Relaxed point defects in Sn3WO6 (C2/c)

Each is one defect in a periodic cell, named by the atoms that it adds and removes. Nearby atoms may have rearranged, and its site needn't be the most stable one. Unless it was free, the lattice is the bulk crystal's, which may come from another functional.

One interstitial N atom (NO72Sn36W12, charge -2, atomic moments summing to 0.8 μB), loosely relaxed in r2SCAN+rVV10:
121
Lattice="12.6835 0 0.1274 6.3418 12.0602 0.0637 -5.1439 0 12.6897" pbc="T T T"
O 8.608 0.985 0.511
O 13.012 6.849 0.489
O 8.604 8.976 0.451
O 6.685 2.934 0.596
O 6.714 10.949 0.628
O 2.367 1.3 0.81
O 14.881 4.971 0.774
O 8.834 5.191 0.813
O 12.587 3.324 0.878
O 15.081 9.034 0.925
O 6.565 7.288 1.038
O 12.868 11.354 1.125
W 6.894 1.101 1.221
W 6.916 9.163 1.208
Sn 0.306 1.276 1.446
Sn 6.805 5.029 1.532
O 4.927 1.244 1.598
Sn 3.663 2.945 1.571
Sn 10.284 3.457 1.599
Sn 10.024 6.868 1.552
O 4.96 9.217 1.595
Sn 3.778 7.434 1.67
Sn 13.051 8.658 1.65
Sn 16.246 10.786 1.694
Sn 9.955 11.659 1.747
W 13.345 5.26 1.835
O 11.387 5.271 1.88
O 7.361 1.347 2.915
O 1.155 3.992 2.949
O 7.406 9.345 2.899
N 13.661 6.66 3.002
O 2.71 1.246 3.596
O 9.071 5.359 3.649
O 15.453 9.316 3.647
Sn -0.031 3.314 4.72
Sn 6.456 7.543 4.738
Sn 3.413 4.952 4.829
Sn 12.871 11.557 4.823
O 5.168 1.111 4.871
Sn 6.453 2.791 4.927
O 11.538 5.16 4.904
O 5.175 9.238 4.851
Sn 6.53 10.884 4.925
Sn 9.755 1.026 4.967
Sn 12.892 6.772 5.004
Sn 9.818 9.001 4.977
W 3.237 9.042 5.193
W 3.214 1.017 5.263
W 9.563 5.082 5.306
O 3.71 7.195 5.314
O 9.952 3.213 5.473
O 9.909 11.212 5.458
O 1.409 5.139 5.594
O 7.738 1.146 5.653
O 7.763 9.166 5.653
O 3.407 2.836 5.853
O 14.168 8.581 5.923
O 1.54 0.827 6.033
O 7.864 4.849 6.016
O 9.743 6.86 5.959
O 15.94 10.825 6
O 6.013 7.228 6.78
O 12.313 11.111 6.825
O -0.372 3.27 6.886
O 4.17 5.15 6.897
O 10.476 1.162 7.017
O 10.415 9.161 7.044
O 6.102 2.855 7.177
O 6.106 10.892 7.175
O 12.468 6.813 7.255
O 3.857 8.809 7.341
O 3.964 0.783 7.402
O 10.192 4.818 7.509
W 4.321 6.941 7.505
W 10.654 10.976 7.624
W 10.616 2.955 7.68
Sn 1.081 5.114 7.81
Sn 4.088 2.989 7.903
O 2.376 6.808 7.869
Sn 7.416 9.198 7.882
Sn 4.06 10.998 7.891
Sn 7.338 1.207 8.033
O 8.656 2.844 8.015
Sn 7.365 4.524 8.049
Sn 10.446 6.989 8.007
O 8.69 10.893 8.003
Sn 1.008 0.453 8.085
Sn 13.762 8.462 8.056
O -1.599 2.71 9.228
O 4.832 6.763 9.173
O 11.172 10.769 9.288
O 6.565 2.495 9.887
O 0.244 6.854 9.879
O 6.558 10.913 9.989
Sn 3.903 0.563 11.192
O 7.253 4.851 11.242
O 2.687 7.007 11.185
Sn 7.255 7.05 11.214
Sn 4.047 8.613 11.152
Sn -2.4 1.325 11.252
O 8.963 2.96 11.337
Sn 0.869 3.067 11.251
Sn 3.907 5.252 11.272
Sn 10.159 4.709 11.409
Sn 10.276 9.257 11.397
O 8.989 10.929 11.359
Sn 13.55 11.195 11.425
W 6.992 3.062 11.545
W 0.744 7.053 11.564
W 7.023 11.041 11.7
O 1.108 0.882 11.753
O 1.025 8.902 11.763
O -1.166 3.031 12.013
O 5.225 6.919 11.988
O 11.519 10.954 12.13
O 7.172 1.183 12.226
O 5.236 3.257 12.187
O 1.028 5.245 12.154
O 7.153 9.262 12.223
O -0.959 7.115 12.314
O 5.331 11.33 12.413

One interstitial N atom (NO72Sn36W12, atomic moments summing to 0.7 μB), loosely relaxed in r2SCAN+rVV10:
121
Lattice="12.6835 0 0.1274 6.3418 12.0602 0.0637 -5.1439 0 12.6897" pbc="T T T"
O 8.534 0.886 0.486
O 8.536 8.923 0.473
O 6.643 2.884 0.647
O 14.883 4.864 0.578
O 6.652 10.918 0.604
O 13.008 6.892 0.68
O 2.312 1.155 0.825
O 8.66 5.16 0.846
O 15.001 9.186 0.916
O 12.802 3.223 1.134
O 6.477 7.255 1.063
O 12.816 11.273 1.146
W 6.845 1.077 1.239
W 6.847 9.117 1.22
W 13.185 5.086 1.286
Sn 0.27 1.02 1.515
Sn 3.611 2.866 1.493
O 4.892 1.176 1.595
Sn 6.634 5.051 1.582
O 11.228 5.191 1.644
Sn 9.929 6.857 1.564
Sn 12.969 9.071 1.633
O 4.891 9.213 1.575
Sn 16.276 10.882 1.629
Sn 9.929 3.526 1.749
Sn 3.589 7.548 1.677
Sn 9.935 11.579 1.773
O 7.349 1.276 2.915
O 7.345 9.336 2.894
O 13.669 5.282 2.975
O 2.769 1.25 3.582
O 9.087 5.174 3.632
O 15.439 9.245 3.697
Sn 0.207 3.529 4.66
Sn 6.511 7.534 4.803
O 5.22 1.162 4.905
Sn 3.495 5.01 4.9
O 11.54 5.146 4.901
Sn 9.806 9.072 4.947
O 5.21 9.193 4.902
Sn 12.839 11.55 4.875
Sn 9.812 0.954 4.953
Sn 6.519 2.835 4.957
Sn 12.824 6.846 5.011
Sn 6.491 10.882 4.969
W 3.252 9.056 5.25
W 3.264 1.048 5.26
W 9.594 5.089 5.328
O 3.669 7.196 5.391
O 10.014 11.245 5.468
O 10.005 3.178 5.582
O 1.438 5.146 5.592
O 7.788 1.132 5.688
O 7.774 9.189 5.69
O 3.401 10.864 5.847
O 3.438 2.843 5.88
O 9.747 6.889 5.858
O 1.576 0.808 5.987
O 7.901 4.806 6.047
O 14.246 8.806 6.108
O -0.312 3.135 6.704
O -2.201 1.085 6.844
O 6.034 7.179 6.835
O 12.387 11.226 6.918
O 4.168 5.158 6.951
O 10.523 9.188 6.994
O 6.198 2.864 7.204
O 12.492 6.861 7.25
O 6.151 10.934 7.205
O 3.949 0.784 7.433
O 10.27 4.894 7.356
O 3.934 8.812 7.413
W 10.679 2.96 7.515
W 4.341 6.964 7.573
W 10.687 10.977 7.638
Sn 1.091 5.161 7.824
Sn 7.462 1.163 7.909
Sn 4.155 2.993 7.932
O 2.381 6.831 7.931
Sn 7.399 9.226 7.916
Sn 4.11 11.097 7.902
Sn 1.131 0.501 8.037
Sn 10.466 6.984 7.975
O 8.733 10.863 7.996
O 8.796 2.85 8.087
Sn 7.451 4.509 8.101
Sn 13.776 8.5 8.152
O -1.344 2.127 9.109
N -1.283 3.512 9.184
O 4.829 6.744 9.251
O 11.17 10.744 9.316
O 0.136 6.76 9.909
O 6.487 2.784 9.973
O 6.474 10.859 9.984
Sn 3.88 8.565 11.142
Sn 3.87 0.536 11.154
Sn 10.174 4.558 11.196
O 2.585 6.894 11.225
Sn -2.527 1.145 11.299
O 8.931 2.868 11.272
Sn 0.833 3.045 11.266
Sn 3.872 5.221 11.292
Sn 7.18 7.053 11.314
O 8.922 10.926 11.295
Sn 10.205 9.249 11.355
Sn 13.508 11.056 11.36
W 0.624 6.999 11.587
W 6.964 2.981 11.658
O 1.014 8.861 11.728
W 6.964 11.042 11.665
O 1.021 0.835 11.767
O 7.364 4.841 11.821
O -1.213 2.891 11.961
O 5.148 6.917 12.041
O 11.481 10.939 12.1
O 0.802 5.199 12.215
O 7.159 1.181 12.267
O -1.057 7.221 12.327
O 7.141 9.231 12.27
O 5.279 3.193 12.387
O 5.281 11.261 12.414

One interstitial N atom (NO72Sn36W12, charge +2, atomic moments summing to 0.8 μB), loosely relaxed in r2SCAN+rVV10:
121
Lattice="12.6835 0 0.1274 6.3418 12.0602 0.0637 -5.1439 0 12.6897" pbc="T T T"
O 2.306 4.528 0.501
O 13.3 6.693 0.506
O 8.395 0.3 0.562
O 6.919 10.637 0.591
O 6.622 2.479 0.723
O 2.304 1.153 0.797
O 8.804 5.174 0.834
O 8.648 8.282 0.806
O 15.067 8.977 0.965
O 6.339 7.027 1.202
Sn 13.095 8.635 1.24
W 6.772 0.735 1.305
O 12.733 3.099 1.296
W 13.335 4.884 1.263
W 6.861 8.908 1.296
O 12.71 10.73 1.32
Sn 0.395 0.828 1.541
Sn 10.067 6.838 1.49
Sn 6.795 4.944 1.631
O 11.339 5.244 1.646
O 4.957 9.08 1.635
Sn 3.807 7.288 1.676
O 4.867 0.577 1.775
Sn 3.681 2.368 1.807
Sn 10.162 3.496 1.765
Sn 16.27 10.739 1.753
Sn 10.582 10.493 1.884
N 11.283 8.415 2.132
O 13.767 5.241 2.939
O 7.337 0.967 2.957
O 7.332 9.215 2.959
O 9.243 6.065 3.383
O 2.622 1.479 3.62
O 15.312 9.479 3.69
Sn 0.147 3.725 4.598
O 11.558 5.445 4.78
Sn 6.379 7.633 4.787
Sn 9.71 1.137 4.853
O 5.098 1.338 4.871
Sn 6.477 2.92 4.919
Sn 3.485 5.192 4.928
O 5.116 9.364 4.855
Sn 12.696 11.665 4.904
Sn 12.927 7.044 4.961
Sn 9.7 9.306 4.991
Sn 6.434 11.001 4.987
O 9.816 3.591 5.144
W 9.612 5.442 5.075
W 3.177 9.287 5.23
W 3.151 1.272 5.306
O 3.516 7.435 5.426
O 9.864 11.474 5.547
O 7.709 1.241 5.641
O 1.444 5.311 5.556
O 7.875 5.374 5.75
O 7.701 9.295 5.684
O 9.905 7.239 5.789
O 3.376 3.071 5.892
O 16.11 11.119 5.919
O 1.46 1.098 6.04
O 14.19 9.179 6.169
O -0.43 3.546 6.625
O 5.92 7.438 6.846
O 10.438 1.476 6.855
O 4.11 5.403 7.003
O 10.467 9.448 7.008
O 12.271 11.517 6.989
O 6.107 3.083 7.109
O 10.139 5.127 7.184
O 12.493 7.038 7.197
O 6.09 11.047 7.18
O 3.852 9.075 7.424
O 3.814 1.025 7.454
W 10.578 3.252 7.458
W 4.242 7.214 7.608
W 10.582 11.233 7.681
O 8.63 3.164 7.772
Sn 7.375 4.851 7.781
Sn 1.083 5.311 7.793
Sn 7.43 1.405 7.899
Sn 4.116 3.219 7.938
Sn 10.458 7.22 7.87
Sn 7.395 9.328 7.923
Sn 4.056 11.225 7.868
Sn 0.958 0.643 8.029
O 2.31 7.065 7.955
O 8.626 11.071 8.024
Sn 13.657 8.692 8.141
O -1.626 3.112 9.007
O 4.765 7.067 9.286
O 11.054 11.008 9.374
O 0.197 6.605 9.942
O 6.376 10.653 9.91
O 6.463 2.623 9.991
Sn 7.277 6.73 11.124
Sn 3.971 0.327 11.195
Sn 10.308 4.319 11.183
Sn 3.884 8.428 11.245
O 8.926 10.773 11.21
O 8.952 2.664 11.256
Sn 0.91 2.812 11.315
Sn 4.013 5.077 11.344
O 2.644 6.68 11.269
Sn 10.278 9.076 11.349
Sn -2.408 1.015 11.421
Sn 13.59 10.84 11.381
W 6.995 10.733 11.546
W 7.023 2.764 11.642
W 0.707 6.764 11.607
O -1.108 2.711 11.816
O 1.149 8.626 11.849
O 0.809 0.469 11.904
O 7.433 4.622 11.882
O 7.486 8.879 11.938
O 5.282 6.82 12.037
O 11.549 10.731 12.118
O 0.896 4.966 12.249
O 7.203 0.984 12.287
O -0.999 7.034 12.323
O 5.345 3.022 12.446
O 5.388 10.457 12.478

One interstitial C atom (CO72Sn36W12, charge +2), loosely relaxed in r2SCAN+rVV10:
121
Lattice="12.6835 0 0.1274 6.3418 12.0602 0.0637 -5.1439 0 12.6897" pbc="T T T"
O 8.655 8.853 0.449
O 8.663 0.705 0.614
O 6.83 2.791 0.612
O 14.937 4.96 0.589
O 6.81 10.922 0.552
O 2.469 1.219 0.757
O 8.774 5.023 0.821
O 13.026 6.94 0.833
O 6.534 7.236 1.126
O 12.915 3.241 1.182
W 6.992 9.148 1.181
O 12.782 11.229 1.243
W 6.924 0.969 1.295
W 13.267 5.111 1.363
O 15.131 9.703 1.385
Sn 0.483 1.096 1.544
Sn 3.716 2.886 1.505
Sn 6.769 4.857 1.505
O 5.037 9.236 1.476
Sn 16.779 11.17 1.534
O 4.985 1.213 1.616
Sn 9.909 6.763 1.615
O 11.306 5.168 1.727
Sn 4.333 7.261 1.749
Sn 10.027 11.598 1.713
Sn 10.087 3.432 1.772
Sn 12.399 8.881 1.873
C 14.611 9.255 2.449
O 7.439 9.407 2.863
O 7.401 1.206 2.976
O 13.769 5.291 3.044
O 2.686 1.274 3.564
O 8.977 5.171 3.616
O 15.257 9.438 3.579
Sn 0.012 3.432 4.746
Sn 6.408 7.548 4.716
O 5.035 9.181 4.691
O 5.111 1.132 4.907
Sn 3.321 4.94 4.857
O 11.44 5.137 4.926
Sn 9.656 9.039 4.887
Sn 6.354 10.88 4.923
Sn 12.761 11.545 4.871
Sn 9.692 1.022 4.964
Sn 6.389 2.83 4.996
Sn 12.751 6.769 4.967
W 3.158 1.029 5.238
W 9.478 5.023 5.296
O 3.457 7.198 5.326
W 3.164 9.065 5.36
O 9.928 3.162 5.479
O 9.89 11.217 5.473
O 1.322 5.1 5.623
O 7.617 9.174 5.637
O 7.674 1.127 5.723
O 3.333 2.819 5.877
O 9.634 6.827 5.877
O 1.464 0.791 5.962
O 14.093 8.903 5.999
O 16.011 10.877 5.978
O 7.81 4.759 6.051
O 5.846 7.217 6.712
O -0.402 3.163 6.79
O 4.037 5.131 6.946
O 10.393 9.155 6.937
O 12.25 11.194 6.909
O 10.417 1.131 7.05
O 6.046 2.848 7.231
O 12.381 6.859 7.214
O 3.79 8.837 7.215
O 6.026 10.896 7.19
O 3.816 0.741 7.439
O 10.191 4.807 7.478
W 4.203 6.899 7.503
W 10.554 10.931 7.586
W 10.583 2.953 7.657
Sn 0.978 5.16 7.825
Sn 7.324 1.162 7.932
Sn 4.012 2.925 7.941
O 2.276 6.89 7.87
Sn 10.336 7.001 7.916
Sn 7.27 9.184 7.894
Sn 4.027 11.125 7.912
Sn 1.021 0.464 8.007
O 8.638 2.823 8.012
O 8.611 10.818 7.963
Sn 7.336 4.485 8.124
Sn 13.588 8.502 8.098
O -1.578 2.774 9.197
O 4.754 6.794 9.163
O 11.045 10.599 9.284
O 0.237 6.825 9.869
O 6.593 2.832 10.002
O 6.602 10.699 10.028
Sn 4.044 8.504 11.112
Sn 10.526 9.379 11.08
Sn 3.777 0.596 11.223
Sn -2.355 1.28 11.215
O 2.726 6.85 11.228
Sn 0.976 3.001 11.251
O 9.053 2.966 11.328
Sn 10.365 4.636 11.257
Sn 4.018 5.15 11.306
O 9.05 10.817 11.325
Sn 13.708 11.177 11.325
Sn 7.314 7.079 11.418
W 0.788 6.977 11.534
W 7.104 3.011 11.679
O 1.125 8.815 11.707
W 7.079 10.944 11.703
O 1.244 0.741 11.783
O 7.416 4.873 11.897
O -1.054 2.947 11.978
O 5.255 6.876 12.045
O 11.668 11.023 12.03
O 1.033 5.139 12.132
O 7.357 1.195 12.249
O 5.409 3.105 12.435
O -0.878 7.03 12.375
O 7.185 9.184 12.389
O 5.386 11.282 12.373

One interstitial C atom (CO72Sn36W12, charge +4), loosely relaxed in r2SCAN+rVV10:
121
Lattice="12.6835 0 0.1274 6.3418 12.0602 0.0637 -5.1439 0 12.6897" pbc="T T T"
O 8.419 8.909 0.145
O 2.252 4.529 0.419
O 8.633 0.726 0.532
O 6.846 2.876 0.597
O 6.581 10.957 0.609
O 13.284 6.791 0.714
O 2.373 1.204 0.819
O 8.847 5.063 0.905
O 7.126 7.313 0.873
O 14.985 9.307 0.924
O 12.718 3.14 1.125
O 12.854 11.268 1.157
W 6.858 1.068 1.263
W 13.311 5.006 1.306
W 6.628 9.304 1.318
Sn 3.654 2.968 1.443
Sn 16.11 11.171 1.51
Sn 0.371 1.102 1.619
O 4.992 1.224 1.637
Sn 6.817 4.796 1.591
Sn 12.885 9.116 1.598
Sn 10.217 3.366 1.756
O 11.384 5.156 1.781
O 4.967 8.916 1.847
Sn 9.977 11.668 1.854
Sn 9.988 6.654 1.971
Sn 15.856 7.662 2.05
O 7.48 9.534 2.814
O 7.444 1.265 2.901
O 13.869 5.099 2.961
O 2.738 1.167 3.547
O 9.159 5.403 3.61
O 15.367 9.213 3.698
Sn 0.09 3.501 4.744
Sn 6.49 7.575 4.774
O 5.168 1.13 4.891
Sn 3.409 4.964 4.861
O 5.154 9.214 4.883
Sn 12.808 11.517 4.919
Sn 9.748 1.025 4.956
Sn 6.447 2.813 4.965
O 11.529 5.206 4.959
Sn 9.761 9.058 5.015
Sn 6.404 10.963 5.022
Sn 12.848 6.864 5.074
W 3.219 1.02 5.244
W 9.582 5.095 5.341
W 3.217 9.105 5.264
O 3.582 7.222 5.398
O 9.958 3.23 5.452
O 9.971 11.224 5.501
O 1.401 5.124 5.623
O 7.729 1.132 5.703
O 7.718 9.216 5.704
O 3.368 2.825 5.832
O 1.522 0.778 5.963
O 7.866 4.86 5.984
O 9.73 6.885 5.963
O 16.064 10.911 5.965
O 14.211 8.889 6.139
O -0.374 3.189 6.783
O 5.97 7.167 6.756
O 4.096 5.155 6.918
O 10.437 1.168 7.031
O 12.316 11.224 6.952
O 10.452 9.201 7.067
O 6.095 2.883 7.173
O 6.084 10.959 7.216
O 12.463 6.895 7.265
O 3.869 0.796 7.424
O 10.222 4.835 7.435
W 4.26 6.965 7.448
O 3.908 8.842 7.376
W 10.615 2.967 7.629
W 10.62 11.003 7.668
Sn 1.067 5.152 7.827
Sn 7.383 1.195 7.91
Sn 4.063 3 7.898
O 2.338 6.862 7.926
Sn 7.34 9.241 7.89
Sn 4.044 11.085 7.906
Sn 1.07 0.53 8.026
O 8.661 2.882 7.978
Sn 7.352 4.543 8.025
Sn 10.436 7.034 8.007
O 8.661 10.88 8.023
Sn 13.721 8.533 8.157
O -1.582 2.809 9.194
O 4.805 6.824 9.159
O 11.102 10.821 9.369
O 6.496 2.773 9.964
O 0.004 6.724 9.989
O 6.446 10.996 9.998
Sn 4.753 8.36 10.637
Sn 3.77 0.595 11.093
Sn 10.293 4.368 11.107
O 8.961 2.733 11.243
Sn 0.916 2.96 11.17
O 8.923 10.906 11.244
Sn -2.368 1.026 11.305
Sn 7.543 6.847 11.3
Sn 10.265 9.316 11.284
Sn 13.443 11.149 11.277
Sn 4.211 4.939 11.43
O 2.858 7.151 11.492
W 7.089 2.894 11.608
W 0.265 6.928 11.699
W 6.995 11.056 11.659
O 1.187 0.862 11.781
O 7.494 4.766 11.826
O 5.479 6.745 11.832
O -1.097 2.795 11.934
O 0.697 8.737 11.951
O 11.475 11.016 12.061
O 7.087 1.125 12.247
O 7.085 9.253 12.217
O 5.331 3.287 12.343
O 0.905 5.278 12.273
O 5.352 11.428 12.446
O -1.332 6.928 12.461
C 2.773 7.753 12.595

One interstitial C atom (CO72Sn36W12), loosely relaxed in r2SCAN+rVV10:
121
Lattice="12.6835 0 0.1274 6.3418 12.0602 0.0637 -5.1439 0 12.6897" pbc="T T T"
O 8.528 0.888 0.483
O 8.523 8.892 0.463
O 14.892 4.878 0.568
O 6.643 10.895 0.605
O 6.623 2.871 0.676
O 13 6.876 0.677
O 8.656 5.143 0.831
O 2.305 1.112 0.857
O 14.996 9.164 0.909
O 6.458 7.232 1.043
O 12.819 3.208 1.136
W 6.842 1.06 1.244
W 6.838 9.092 1.21
O 12.82 11.253 1.151
W 13.185 5.069 1.277
Sn 0.253 0.992 1.523
Sn 3.616 2.83 1.541
O 4.888 1.144 1.628
Sn 6.631 5.034 1.585
O 11.23 5.172 1.629
Sn 9.932 6.84 1.57
Sn 12.967 9.048 1.629
O 4.881 9.186 1.565
Sn 16.267 10.853 1.634
Sn 9.923 3.511 1.737
Sn 3.579 7.519 1.652
Sn 9.945 11.539 1.797
O 7.352 1.251 2.919
O 7.334 9.295 2.886
O 13.665 5.26 2.969
O 2.766 1.265 3.6
O 9.094 5.243 3.599
O 15.434 9.251 3.699
Sn 0.213 3.592 4.622
Sn 6.498 7.566 4.783
Sn 9.807 0.952 4.943
O 5.217 1.182 4.925
Sn 3.499 5.032 4.904
O 11.531 5.193 4.892
Sn 9.806 9.101 4.937
O 5.199 9.225 4.904
Sn 12.838 11.57 4.889
Sn 6.529 2.852 4.96
Sn 12.835 6.895 5.039
Sn 6.497 10.909 4.992
W 3.251 9.069 5.249
W 3.265 1.065 5.277
W 9.588 5.149 5.302
O 3.685 7.208 5.388
O 10.006 3.215 5.536
O 10.029 11.262 5.482
O 1.442 5.18 5.589
O 7.794 1.154 5.694
O 7.773 9.21 5.685
O 9.716 6.937 5.842
O 3.42 2.854 5.901
O 1.574 0.788 5.994
O 7.879 4.813 5.983
O 16.049 10.872 5.982
O 14.239 8.78 6.099
O -0.3 3.181 6.682
O -2.167 1.087 6.832
O 6.038 7.22 6.832
O 12.392 11.244 6.936
O 4.191 5.172 6.951
O 10.534 9.202 6.986
O 6.21 2.884 7.198
O 6.146 10.929 7.204
O 10.187 4.956 7.326
O 12.488 6.863 7.254
W 10.677 3.001 7.431
O 3.912 8.822 7.411
O 3.936 0.792 7.452
W 4.348 6.981 7.567
W 10.691 10.986 7.641
Sn 1.089 5.168 7.835
Sn 7.468 1.2 7.935
Sn 4.172 3.014 7.945
O 2.385 6.829 7.934
Sn 7.396 9.215 7.909
Sn 4.107 11.131 7.906
Sn 1.142 0.488 8.046
Sn 10.462 7.001 7.98
O 8.731 10.856 8
O 8.814 2.873 8.088
Sn 7.501 4.551 8.054
Sn 13.797 8.51 8.151
O -1.338 2.248 9.11
C -1.155 3.515 9.202
O 4.838 6.77 9.245
O 11.164 10.741 9.322
O 0.14 6.729 9.897
O 6.502 2.754 9.972
O 6.465 10.864 9.993
Sn 3.877 8.539 11.129
Sn 3.87 0.533 11.155
Sn 10.192 4.507 11.225
O 2.579 6.867 11.219
O 8.94 2.823 11.3
Sn 0.826 3.052 11.275
Sn 3.879 5.199 11.294
Sn 7.181 7.038 11.309
Sn 10.202 9.247 11.34
O 8.916 10.922 11.294
Sn -2.515 1.092 11.369
Sn 13.499 11.041 11.359
W 0.62 6.977 11.575
W 6.979 2.958 11.654
O 0.999 8.839 11.714
W 6.962 11.031 11.673
O 1 0.821 11.789
O 7.377 4.818 11.815
O -1.211 2.851 12.012
O 5.148 6.9 12.03
O 11.475 10.928 12.1
O 0.787 5.172 12.212
O 7.154 1.158 12.277
O -1.07 7.189 12.303
O 7.142 9.216 12.264
O 5.291 3.173 12.387
O 5.277 11.231 12.439

One interstitial C atom (CO72Sn36W12, charge -2), loosely relaxed in r2SCAN+rVV10:
121
Lattice="12.6835 0 0.1274 6.3418 12.0602 0.0637 -5.1439 0 12.6897" pbc="T T T"
O 8.565 9.084 0.443
O 8.593 0.851 0.546
O 14.852 5.115 0.483
O 6.807 2.953 0.626
O 6.598 11.005 0.614
O 12.9 7.01 0.669
O 2.324 1.186 0.808
O 8.677 5.229 0.845
O 14.971 9.191 0.934
O 12.881 3.33 1.14
O 6.563 7.342 1.054
O 12.749 11.365 1.15
W 6.884 1.169 1.238
W 6.873 9.206 1.211
W 13.192 5.193 1.269
Sn 0.287 1.071 1.533
Sn 3.532 2.962 1.537
Sn 6.655 5.091 1.536
O 4.93 1.351 1.589
O 11.231 5.248 1.631
Sn 9.937 6.905 1.56
Sn 12.925 9.124 1.645
O 4.909 9.241 1.591
Sn 9.927 3.59 1.724
Sn 3.609 7.573 1.696
Sn 16.256 10.891 1.654
Sn 10.035 11.698 1.766
O 7.374 1.344 2.921
O 13.706 5.473 2.931
O 7.381 9.442 2.882
O 2.756 1.11 3.555
O 9.106 5.279 3.614
O 15.425 9.14 3.689
Sn 0.137 3.509 4.675
Sn 6.47 7.474 4.825
Sn 9.763 0.999 4.859
O 5.202 1.08 4.87
Sn 3.49 4.976 4.877
O 11.538 5.182 4.891
O 5.195 9.161 4.881
Sn 6.479 10.837 4.928
Sn 12.867 11.505 4.887
Sn 6.456 2.795 4.964
Sn 12.825 6.847 5.01
Sn 9.78 8.955 4.997
W 3.246 0.972 5.246
W 9.597 5.022 5.301
W 3.237 8.998 5.253
O 10.012 3.164 5.353
O 3.715 7.144 5.382
O 9.958 11.18 5.473
O 1.452 5.145 5.554
O 7.754 1.097 5.677
O 7.74 9.147 5.694
O 3.43 2.789 5.827
O 9.727 6.839 5.926
O 16.024 10.799 5.938
O 1.546 0.792 5.953
O 7.878 4.771 5.967
O 14.248 8.684 6.103
O -2.125 1.008 6.702
O -0.211 3.279 6.688
O 6.027 7.115 6.836
O 4.176 5.096 6.928
O 12.335 11.121 6.886
O 10.444 9.149 7.028
O 6.127 2.834 7.184
O 6.125 10.92 7.18
O 12.474 6.76 7.261
O 3.939 0.746 7.393
O 10.193 4.803 7.439
O 3.944 8.762 7.394
W 10.715 2.825 7.574
W 4.313 6.913 7.571
W 10.642 10.935 7.638
Sn 1.031 4.966 7.744
Sn 4.083 11.146 7.822
Sn 7.383 1.17 7.925
O 8.691 2.758 7.917
Sn 4.115 2.99 7.886
O 2.388 6.745 7.904
Sn 7.357 9.229 7.911
Sn 1.072 0.529 8.001
Sn 7.57 4.491 8.046
Sn 10.439 6.856 8.007
O 8.687 10.865 7.99
Sn 13.742 8.362 8.174
C -1.436 2.312 9.083
O 4.823 6.696 9.25
O 11.12 10.722 9.325
O 0.167 6.89 9.912
O 6.546 2.796 9.986
O 6.502 10.936 9.977
O -1.061 1.742 10.198
Sn 3.944 8.667 11.133
Sn 3.844 0.553 11.188
Sn 0.766 3.009 11.217
Sn 10.303 4.509 11.209
Sn 3.842 5.306 11.242
O 2.634 7.035 11.168
Sn -2.793 0.861 11.277
Sn 7.163 7.089 11.293
O 8.909 10.928 11.31
Sn 13.435 11.09 11.343
O 8.996 2.848 11.358
Sn 10.193 9.243 11.372
W 0.675 7.086 11.588
W 7.017 3.043 11.661
O 1.057 8.963 11.744
W 6.966 11.128 11.658
O 1.167 0.91 11.778
O 7.387 4.91 11.78
O 5.144 6.971 12.016
O 11.435 10.924 12.139
O -1.051 3.314 12.241
O 0.949 5.328 12.172
O 7.132 1.252 12.316
O -1.002 7.303 12.336
O 7.013 9.347 12.294
O 5.269 11.54 12.322
O 5.327 3.27 12.386
